Relaxed structures from a DFT study of an ordered monolayer of the alcohol C18H38O (R-OH → RO* + H*, R = octadecyl, H* on a surface anion) on bare monoclinic HfO2(-111)

They can include metastable forms, forms that only their symmetry keeps from distorting, and reference structures, such as a clean host or a free molecule. Many lattices were held, and may come from another functional. Learned potentials proposed many of the starting structures, and made any amorphous part.

A slab (36 C, 76 H, 12 Hf and 26 O atoms), relaxed in rev-vdW-DF2 with the first 12 atoms held:
150
Lattice="6.2653 3.6776 0 -5.6051 3.6776 0 0 0 54" pbc="T T F"
O -3.946 3.174 1
O 4.985 4.093 1.448
O -1.22 4.177 1.553
Hf -2.428 2.306 1.904
O 2.559 4.306 1.949
O 1.771 1.988 2.136
Hf 3.791 2.556 2.16
Hf 0.645 3.773 2.445
Hf -5.026 3.994 2.425
O 0.221 5.776 2.943
O -0.571 2.208 3.154
O -3.358 3.061 3.492
O 3.727 2.897 4.127
O 1.031 3.845 4.501
O 0.232 0.274 4.735
Hf -0.111 5.701 5.034
O -1.386 4.1 5.234
Hf -0.284 2.254 5.301
Hf -3.345 3.491 5.493
O -2.22 1.674 5.562
Hf 2.757 3.795 5.748
O 1.792 1.814 6.053
O 1.619 5.609 6.278
O 4.499 2.9 6.598
O -0.224 2.685 7.331
O -3.011 3.553 7.669
O 2.411 3.678 7.839
Hf 1.494 1.715 8.188
Hf 4.498 3.223 8.545
O -5.366 3.802 8.549
Hf 2.032 5.647 8.537
O 0.069 5.091 8.772
Hf -1.259 3.514 8.905
O -2.203 1.509 9.066
O -2.341 5.385 9.28
O 0.502 2.632 9.845
H 0.279 2.077 10.614
O 2.051 5.949 10.64
H 0.224 0.261 11.013
H -2.868 2.777 10.99
O -1.898 3.202 11.015
H 0.035 6.061 11.082
C 0.991 6.563 11.35
H 3.515 2.318 11.89
H 2.118 1.284 12.129
C -1.615 3.893 12.236
H -0.538 4.136 12.221
C -2.458 5.143 12.484
C 1.131 6.572 12.879
H 0.012 1.315 13.026
H -1.776 3.178 13.064
H 4.859 3.957 13.093
H -4.073 3.024 13.156
H 0.82 5.601 13.305
C -0.364 0.366 13.458
H 1.301 2.936 13.938
H 2.759 3.923 13.87
C -2.472 5.465 13.977
H -1.433 5.583 14.342
C 2.324 3.027 14.352
H -2.878 4.593 14.527
C -0.374 0.501 14.982
H -2.166 1.71 15.02
H -0.669 2.641 14.996
H 0.667 0.55 15.358
C -1.142 1.745 15.44
H 5.448 3.276 15.441
C 2.25 3.224 15.866
H 0.448 4.423 15.877
H 1.939 5.365 15.853
H 1.793 2.327 16.326
H 3.277 3.275 16.277
C 1.473 4.465 16.297
H -3.023 3.149 16.915
H -1.527 4.081 16.883
C -1.231 1.935 16.954
C -2.005 3.197 17.347
H -0.211 1.979 17.383
H 4.555 4.729 17.414
C 1.395 4.623 17.815
H -0.4 5.83 17.848
H 1.095 6.764 17.818
H 2.421 4.657 18.231
H 0.927 3.721 18.255
C 0.627 5.865 18.262
H 3.19 1.88 18.776
H -3.908 4.62 18.812
C -2.11 3.413 18.857
C -2.889 4.673 19.243
H -2.588 2.531 19.323
H -1.093 3.464 19.292
H -0.4 0.814 19.769
H 4.369 3.561 19.796
C 0.555 6.027 19.78
C 5.393 3.597 20.216
H 0.085 5.13 20.225
H 1.581 6.063 20.194
H 0.817 2.414 20.726
H 2.309 3.353 20.691
C -2.99 4.886 20.754
C 1.838 2.464 21.152
H -3.463 4 21.218
H -1.971 4.937 21.184
H -1.252 2.237 21.7
C 5.31 3.771 21.731
H 3.517 4.982 21.729
H 0.068 0.133 22.153
C -1.726 1.345 22.153
H 4.838 2.878 22.182
H 1.443 4.809 22.619
C 1.745 2.665 22.666
H -0.051 3.874 22.653
H 1.274 1.775 23.126
H 2.766 2.711 23.091
C 0.971 3.919 23.076
H -2.114 3.673 23.628
C -1.813 1.53 23.667
H -3.608 2.738 23.66
H -0.791 1.571 24.09
C -2.586 2.781 24.084
H 3.98 4.315 24.119
H 0.59 6.255 24.548
C 0.882 4.111 24.591
H -0.907 5.327 24.573
H 0.408 3.222 25.047
H 1.904 4.152 25.015
C 0.112 5.367 25.003
C -2.674 2.975 25.599
H -4.461 4.197 25.58
H -2.959 5.12 25.55
H -1.652 3.015 26.023
C -3.44 4.234 26.007
H -3.152 2.088 26.057
H 5.343 4.031 26.447
H 3.841 3.115 26.459
C 0.013 5.567 26.517
C 4.851 3.154 26.906
H -0.473 4.685 26.975
H 1.029 5.605 26.951
H 0.282 2.002 27.537
H 1.802 2.921 27.515
C -3.531 4.431 27.521
C 1.316 2.02 27.921
H -2.511 4.458 27.944
H -4.017 3.547 27.973
C 4.735 3.364 28.415
H 4.179 4.286 28.653
H 4.209 2.524 28.897
H 5.728 3.443 28.885
H 1.262 2.133 29.016

A slab (36 C, 76 H, 12 Hf and 26 O atoms), relaxed in rev-vdW-DF2 with the first 12 atoms held:
150
Lattice="6.2653 3.6776 0 -5.6051 3.6776 0 0 0 54" pbc="T T F"
O -3.946 3.174 1
O 4.985 4.093 1.448
O -1.22 4.177 1.553
Hf -2.428 2.306 1.904
O 2.559 4.306 1.949
O 1.771 1.988 2.136
Hf 3.791 2.556 2.16
Hf 0.645 3.773 2.445
Hf -5.026 3.994 2.425
O 0.221 5.776 2.943
O -0.571 2.208 3.154
O -3.358 3.061 3.492
O 3.723 2.887 4.132
O 1.03 3.842 4.502
O 0.233 0.27 4.734
Hf -0.111 5.697 5.034
Hf -0.285 2.249 5.301
O -1.385 4.101 5.259
O -2.228 1.673 5.547
Hf -3.346 3.486 5.492
Hf 2.756 3.789 5.756
O 1.793 1.808 6.06
O 1.618 5.602 6.28
O 4.524 2.932 6.6
O -0.237 2.636 7.326
O -3.061 3.555 7.675
O 2.391 3.656 7.849
Hf 1.467 1.703 8.204
Hf 4.519 3.203 8.549
Hf 2.03 5.605 8.548
O 0.051 5.046 8.696
O -5.33 3.754 8.768
Hf -1.297 3.516 8.895
O -2.155 1.511 8.958
O -2.351 5.409 9.271
O 0.384 2.568 9.873
H 0.057 1.842 10.44
O 2.13 5.423 10.65
H -3.039 2.645 10.87
O -2.198 3.299 10.935
H 2.095 3.398 11.067
H 3.721 4.155 11.113
C 2.644 4.302 11.373
H 1.443 1.646 11.902
H -1.797 5.101 11.862
H -4.418 3.583 12.099
C -2.339 4.167 12.083
C -3.807 4.434 12.447
H -1.83 3.672 12.93
C 2.539 4.499 12.881
H 0.612 5.468 12.858
H 0.54 3.717 13.017
H 3.117 5.389 13.19
H 3.033 3.635 13.368
C 1.096 4.609 13.36
H -0.371 1.917 13.795
C 1.566 0.945 13.949
H 5.814 3.838 13.938
C 0.083 1.053 14.319
H 2.104 1.839 14.315
H -3.598 3.764 14.492
H -0.978 5.699 14.84
C 0.964 4.749 14.874
H -1.034 3.942 14.986
H 1.519 5.643 15.216
C -0.487 4.838 15.337
H 1.456 3.888 15.37
H -2.1 2.129 15.746
C -0.15 1.183 15.826
H 4.107 4.047 15.843
C -1.623 1.256 16.233
H 0.379 2.079 16.203
H 0.323 0.322 16.338
H 3.008 2.236 16.806
C -0.657 4.958 16.848
H -2.663 4.152 16.877
H -0.116 5.85 17.215
H -0.173 4.092 17.341
C -2.12 5.031 17.277
C -1.825 1.347 17.748
H 2.507 5.999 17.714
H 2.423 4.238 17.768
H -1.279 2.226 18.139
H 4.911 4.145 18.23
C 2.974 5.107 18.176
H 1.367 2.405 18.753
H -4.334 4.322 18.785
C -2.314 5.096 18.789
C 1.825 1.504 19.207
H 3.843 2.288 19.195
H -1.85 4.205 19.257
H 0.75 4.416 19.699
C 2.783 5.162 19.693
H 0.87 6.176 19.685
H -2.917 2.343 20.104
C 1.32 5.264 20.125
H 3.237 4.261 20.15
H -0.414 0.822 20.701
C 1.626 1.542 20.721
H -0.271 2.581 20.699
C 0.162 1.66 21.138
H 2.2 2.387 21.147
H -3.541 4.307 21.17
H -0.917 4.583 21.642
C 1.13 5.288 21.643
H -0.761 6.34 21.647
H 1.563 4.367 22.079
C -0.331 5.415 22.078
H 1.715 6.123 22.074
H -1.917 2.748 22.641
H 4.175 4.67 22.624
C -0.038 1.678 22.653
H 0.382 0.749 23.087
C -1.5 1.816 23.071
H 0.552 2.505 23.092
H 3.211 2.828 23.609
H -2.575 4.751 23.589
C -0.518 5.427 23.595
H -0.098 4.496 24.022
C -1.977 5.571 24.032
H 0.079 6.25 24.032
H 2.506 4.826 24.546
C -1.704 1.822 24.586
H -3.577 2.902 24.562
H -1.293 0.887 25.014
H -1.111 2.642 25.033
C 3.097 5.646 24.998
H 1.379 1.224 25.54
C -2.167 5.573 25.55
H 1.563 2.978 25.559
C 1.979 2.043 25.982
H 4.036 2.714 25.995
H -1.753 4.637 25.972
H 0.826 4.977 26.438
H 1.002 6.729 26.444
C 2.874 5.656 26.51
H 3.28 4.724 26.948
C 1.402 5.801 26.896
H -2.807 2.801 26.964
H -0.285 1.363 27.533
C 1.789 2.047 27.5
H -0.106 3.131 27.543
C 0.328 2.191 27.925
H 2.388 2.867 27.937
H -3.396 4.792 27.919
C 1.16 5.822 28.404
H 0.088 5.926 28.641
H 1.517 4.892 28.877
H 1.691 6.661 28.882
H 0.221 2.196 29.021

A slab (36 C, 76 H, 12 Hf and 26 O atoms), relaxed in rev-vdW-DF2 with the first 12 atoms held:
150
Lattice="6.2653 3.6776 0 -5.6051 3.6776 0 0 0 54" pbc="T T F"
O -3.946 3.174 1
O 4.985 4.093 1.448
O -1.22 4.177 1.553
Hf -2.428 2.306 1.904
O 2.559 4.306 1.949
O 1.771 1.988 2.136
Hf 3.791 2.556 2.16
Hf 0.645 3.773 2.445
Hf -5.026 3.994 2.425
O 0.221 5.776 2.943
O -0.571 2.208 3.154
O -3.358 3.061 3.492
O 3.721 2.884 4.134
O 1.032 3.848 4.507
O 0.232 0.271 4.735
Hf -0.109 5.696 5.034
Hf -0.292 2.255 5.302
O -1.385 4.098 5.258
O -2.231 1.672 5.533
Hf -3.355 3.479 5.486
Hf 2.75 3.805 5.771
O 1.787 1.81 6.059
O 1.616 5.611 6.312
O 4.525 2.923 6.594
O -0.249 2.619 7.341
O -3.055 3.553 7.629
O 2.38 3.663 7.847
Hf 1.47 1.704 8.158
Hf 4.558 3.177 8.533
Hf 2.105 5.623 8.665
O -5.295 3.751 8.81
O 0.081 5.032 8.79
O -2.11 1.455 8.91
Hf -1.375 3.508 8.9
O -2.344 5.421 9.228
O 0.332 2.574 9.932
O -2.865 3.14 10.44
H 1.221 3.712 10.37
H 0.112 1.79 10.474
O 1.904 4.447 10.564
H -3.223 5.067 11.136
C -3.397 4.014 11.425
H 4.136 3.144 11.549
H -4.499 3.86 11.478
H 4.362 4.912 11.72
C 2.326 4.266 11.922
C 3.816 4.04 12.119
H 1.768 3.395 12.313
H -0.833 3.069 12.491
H 2 5.145 12.502
H -0.918 4.829 12.647
C -2.845 3.816 12.838
C -1.331 3.884 13.051
H -3.2 2.862 13.26
H -3.318 4.602 13.46
H 0.451 6.615 13.485
H -0.195 1.019 13.65
C 4.088 3.837 13.612
H 3.582 2.914 13.954
C 5.561 3.781 14.005
H 3.607 4.659 14.179
H 0.952 2.87 14.435
C -1.023 3.756 14.549
H 0.963 4.629 14.598
H -1.518 2.843 14.932
C 0.45 3.714 14.948
H -1.515 4.594 15.084
H -4.143 2.768 15.462
C 5.749 3.643 15.518
H -4.149 4.524 15.621
H -0.371 6.406 15.869
H -1.032 0.806 16.023
C -4.662 3.606 15.966
H 2.619 2.683 16.388
C 0.644 3.569 16.46
H 2.624 4.439 16.547
H 0.129 2.654 16.809
C 2.108 3.525 16.897
H 0.134 4.408 16.974
H -2.506 2.594 17.387
C -4.483 3.471 17.476
H -2.507 4.35 17.543
H 1.272 6.233 17.83
C -3.015 3.434 17.901
H 0.612 0.634 17.986
H 4.267 2.506 18.338
C 2.29 3.387 18.409
H 4.268 4.263 18.491
H 1.778 2.471 18.76
C 3.755 3.348 18.845
H 1.778 4.227 18.919
H -0.839 2.423 19.317
C -2.816 3.299 19.409
H -0.84 4.18 19.467
H -3.323 2.383 19.768
C -1.347 3.265 19.828
H -3.325 4.139 19.923
H 0.316 6.017 20.285
H -0.348 0.419 20.434
C 3.942 3.216 20.358
H 3.432 2.3 20.712
C 5.408 3.181 20.791
H 3.429 4.056 20.866
H 0.826 2.259 21.263
C -1.152 3.136 21.337
H 0.824 4.016 21.405
H -1.66 2.221 21.696
C 0.314 3.103 21.766
H -1.664 3.977 21.846
H 1.966 5.849 22.234
C -0.01 6.731 22.303
H -4.297 3.929 22.366
H -0.519 5.817 22.662
C 1.457 6.697 22.733
H 5.084 3.896 22.808
H 2.465 2.082 23.231
C 0.497 2.981 23.278
H 2.481 3.842 23.349
H -0.021 2.072 23.638
C 1.959 2.939 23.719
H -0.013 3.829 23.777
H -2.657 1.99 24.172
C 1.65 6.584 24.246
H -2.624 3.749 24.279
H 1.127 5.684 24.619
C -3.146 2.854 24.665
H -5.11 3.764 24.743
C 2.137 2.838 25.235
H -1.521 5.57 25.196
H 4.142 3.653 25.286
H 1.598 1.948 25.611
C 3.6 2.768 25.672
H 1.651 3.707 25.719
H -1.001 1.797 26.082
H -0.925 3.554 26.146
C -2.932 2.759 26.177
C -1.455 2.681 26.567
H 2.8 5.552 26.572
H -3.398 3.633 26.671
C 3.781 2.685 27.188
H 0.113 5.356 27.198
H 5.825 3.45 27.259
H -2.386 5.492 27.573
C -0.36 6.261 27.615
H 3.316 3.572 27.657
C -1.219 2.616 28.075
H -0.145 2.552 28.313
H -1.713 1.736 28.519
H -1.62 3.509 28.58
H -0.256 6.216 28.71

A slab (18 C, 38 H, 12 Hf and 25 O atoms), relaxed in rev-vdW-DF2 with the first 12 atoms held:
93
Lattice="6.2653 3.6776 0 -5.6051 3.6776 0 0 0 54" pbc="T T F"
O -3.946 3.174 1
O 4.985 4.093 1.448
O -1.22 4.177 1.553
Hf -2.428 2.306 1.904
O 2.559 4.306 1.949
O 1.771 1.988 2.136
Hf 3.791 2.556 2.16
Hf 0.645 3.773 2.445
Hf -5.026 3.994 2.425
O 0.221 5.776 2.943
O -0.571 2.208 3.154
O -3.358 3.061 3.492
O 3.719 2.879 4.136
O 1.024 3.83 4.5
O 0.237 0.27 4.725
Hf -0.119 5.698 5.048
Hf -0.279 2.234 5.274
O -1.379 4.101 5.293
O -2.228 1.679 5.528
Hf -3.351 3.486 5.496
Hf 2.758 3.79 5.76
O 1.788 1.809 6.089
O 1.624 5.594 6.257
O 4.529 2.984 6.607
O -0.257 2.561 7.318
O -3.076 3.537 7.669
O 2.423 3.648 7.866
Hf 1.468 1.689 8.26
O -0.013 5.071 8.487
Hf 4.488 3.202 8.58
Hf 1.989 5.608 8.569
Hf -1.259 3.466 8.785
O -5.367 3.778 8.764
O -2.2 1.568 9.126
O -2.345 5.334 9.35
O 0.419 2.726 9.863
H 0.937 3.512 10.235
O 1.702 5.04 10.485
H 0.407 0.269 11.454
H -2.833 3.315 11.468
H 3.454 4.532 11.497
C 2.487 5.052 11.67
C -3.507 2.784 12.175
H -0.231 2.61 12.434
C -4.754 3.639 12.418
H 1.938 4.487 12.447
H 2.034 1.734 12.798
H 0.745 6.709 12.938
H -2.932 2.692 13.116
C 1.177 1.199 13.256
C 0.014 2.174 13.421
H -0.82 4.827 13.413
H -0.89 1.622 13.745
H 1.315 3.714 14.212
H -4.08 4.549 14.256
C 0.316 3.288 14.425
H 4.065 3.394 14.42
C -0.715 4.415 14.437
H -1.709 4.006 14.7
H 0.624 5.967 15.138
H -2.898 1.967 15.445
H 0.396 2.852 15.441
C 4.201 2.985 15.442
C -0.364 5.544 15.405
H 3.218 2.563 15.729
H -0.721 0.867 16.106
C 4.567 4.117 16.4
H -0.245 5.126 16.425
H -3.579 4.213 16.482
C 3.52 5.229 16.461
H 2.544 4.798 16.757
H -1.401 3.114 17.12
C -2.374 2.681 17.421
H 4.716 3.701 17.417
H 1.331 2.76 17.528
C -3.423 3.79 17.494
H -4.398 3.357 17.791
H -2.086 5.359 18.155
H -2.215 2.261 18.434
C 1.493 2.338 18.539
C -3.054 4.917 18.459
H 0.68 4.989 18.515
H 0.524 1.893 18.839
H 2.833 3.897 19.215
C 1.852 3.47 19.502
H -2.889 4.494 19.47
C 0.808 4.587 19.538
H -0.174 4.161 19.82
H 2.148 6.165 20.228
H 1.986 3.058 20.521
C 1.172 5.724 20.491
H 0.422 6.532 20.465
H 1.242 5.363 21.53

A slab (18 C, 38 H, 12 Hf and 25 O atoms), relaxed in rev-vdW-DF2 with the first 12 atoms held:
93
Lattice="6.2653 3.6776 0 -5.6051 3.6776 0 0 0 54" pbc="T T F"
O -3.946 3.174 1
O 4.985 4.093 1.448
O -1.22 4.177 1.553
Hf -2.428 2.306 1.904
O 2.559 4.306 1.949
O 1.771 1.988 2.136
Hf 3.791 2.556 2.16
Hf 0.645 3.773 2.445
Hf -5.026 3.994 2.425
O 0.221 5.776 2.943
O -0.571 2.208 3.154
O -3.358 3.061 3.492
O 3.719 2.881 4.135
O 1.025 3.829 4.499
O 0.237 0.271 4.724
Hf -0.118 5.697 5.046
Hf -0.279 2.234 5.273
O -1.379 4.101 5.294
O -2.227 1.678 5.533
Hf -3.352 3.485 5.498
Hf 2.756 3.792 5.76
O 1.788 1.807 6.091
O 1.623 5.595 6.256
O 4.53 2.981 6.603
O -0.253 2.569 7.318
O -3.074 3.534 7.674
O 2.42 3.652 7.862
Hf 1.471 1.69 8.259
O -0.003 5.068 8.51
Hf 4.495 3.208 8.572
Hf 1.992 5.604 8.581
Hf -1.254 3.466 8.787
O -5.362 3.777 8.762
O -2.192 1.56 9.112
O -2.34 5.348 9.328
O 0.413 2.715 9.876
H 0.937 3.476 10.281
O 1.722 5.036 10.519
H -3.126 3.478 10.832
H 3.554 4.697 11.457
C 2.597 5.234 11.624
C -3.381 3.041 11.822
H -1.685 5.212 11.822
H -4.309 3.567 12.117
H -1.333 2.809 12.479
H 2.132 4.807 12.535
C -2.243 3.359 12.788
H 5.351 3.389 12.8
C -1.94 4.859 12.84
H 2.747 1.733 13.123
H 0.107 4.673 13.502
H 0.49 1.611 13.827
H -2.494 2.991 13.803
C 5.095 3.046 13.823
C -0.807 5.225 13.794
H 4.177 3.598 14.104
H 1.539 6.554 14.494
C 0.245 1.24 14.842
H -1.055 4.881 14.818
C 0.618 7.096 14.783
H 1.905 3.471 14.855
H -0.673 1.779 15.143
H -3.307 4.735 15.501
C 1.38 1.597 15.801
H 0.367 6.733 15.799
C 1.67 3.095 15.871
H 3.352 5.32 15.876
H 0.756 3.634 16.185
H 3.731 2.912 16.504
H 1.133 1.226 16.815
C 2.815 3.449 16.818
H -1.468 3.496 16.925
C 3.103 4.947 16.89
H 2.183 5.485 17.188
H -1.112 1.085 17.551
H 2.581 3.07 17.833
C -2.031 1.624 17.853
C -1.738 3.121 17.932
H -0.088 5.345 17.983
H -2.659 3.663 18.217
H 0.299 2.922 18.634
C -0.622 3.468 18.917
H 3.985 4.924 18.864
H -4.886 3.509 18.986
C -0.319 4.964 18.998
H -1.228 5.508 19.323
H 1.735 4.739 19.609
H -0.897 3.096 19.924
C 0.84 5.299 19.936
C 1.159 6.792 19.992
H 5.911 3.69 20.388
H -4.234 3.323 20.632
H 0.605 4.929 20.951

A slab (18 C, 38 H, 12 Hf and 25 O atoms), relaxed in rev-vdW-DF2 with the first 12 atoms held:
93
Lattice="6.2653 3.6776 0 -5.6051 3.6776 0 0 0 54" pbc="T T F"
O -3.946 3.174 1
O 4.985 4.093 1.448
O -1.22 4.177 1.553
Hf -2.428 2.306 1.904
O 2.559 4.306 1.949
O 1.771 1.988 2.136
Hf 3.791 2.556 2.16
Hf 0.645 3.773 2.445
Hf -5.026 3.994 2.425
O 0.221 5.776 2.943
O -0.571 2.208 3.154
O -3.358 3.061 3.492
O 3.719 2.879 4.136
O 1.025 3.83 4.5
O 0.239 0.271 4.726
Hf -0.118 5.699 5.049
Hf -0.277 2.234 5.273
O -1.377 4.103 5.297
O -2.227 1.68 5.527
Hf -3.351 3.487 5.496
Hf 2.759 3.791 5.76
O 1.791 1.81 6.092
O 1.625 5.595 6.259
O 4.532 2.989 6.608
O -0.256 2.556 7.317
O -3.077 3.535 7.669
O 2.427 3.649 7.868
Hf 1.469 1.688 8.264
O -0.014 5.073 8.481
Hf 4.489 3.205 8.582
Hf 1.99 5.607 8.572
Hf -1.257 3.467 8.781
O -5.366 3.778 8.77
O -2.196 1.575 9.137
O -2.343 5.333 9.352
O 0.415 2.726 9.862
H 0.929 3.513 10.236
O 1.703 5.023 10.474
H -5.215 3.853 11.495
H 3.349 5.573 11.631
C 2.362 5.076 11.732
H 2.556 4.037 12.077
H -0.596 2.463 12.49
C -4.896 3.633 12.531
H -3.898 4.101 12.652
H 0.483 5.34 12.711
C 1.487 5.801 12.746
H 4.975 3.857 13.317
C -0.278 0.582 13.518
C -0.332 2.109 13.506
H -1.652 4.571 13.576
H 0.677 2.516 13.717
H 1.882 5.608 13.76
H -2.333 2.238 14.309
H -0.026 0.244 14.543
C -1.331 2.652 14.528
C -1.417 4.176 14.585
H 2.878 2.958 14.678
H -0.425 4.591 14.849
H -3.457 4.301 15.3
H -1.067 2.268 15.533
C -2.458 4.687 15.58
C 3.095 2.533 15.679
H 1.819 4.994 15.778
H 4.096 2.918 15.956
H 1.058 2.669 16.394
H -2.243 4.263 16.581
C 2.059 3.045 16.678
C 2.018 4.569 16.781
H 0.71 7.023 16.818
H 3.017 4.947 17.073
H -0.029 4.706 17.467
H 2.269 2.614 17.678
C 0.966 5.093 17.758
C 0.918 6.619 17.828
H -1.015 1.73 17.853
H -4.347 3.327 18.103
H 4.48 3.106 18.53
C 5.483 3.484 18.809
H -2.074 3.801 18.846
H 1.166 4.683 18.767
C -0.81 1.333 18.866
H 0.197 1.707 19.136
H 3.422 5.197 19.586
C -1.837 1.901 19.845
H 0.082 6.758 19.821
C -1.866 3.43 19.867
H -0.86 3.808 20.124
H -3.91 3.655 20.595
C -2.894 4.004 20.839
H -2.903 5.105 20.813
H -1.621 1.524 20.863
H -2.678 3.695 21.873
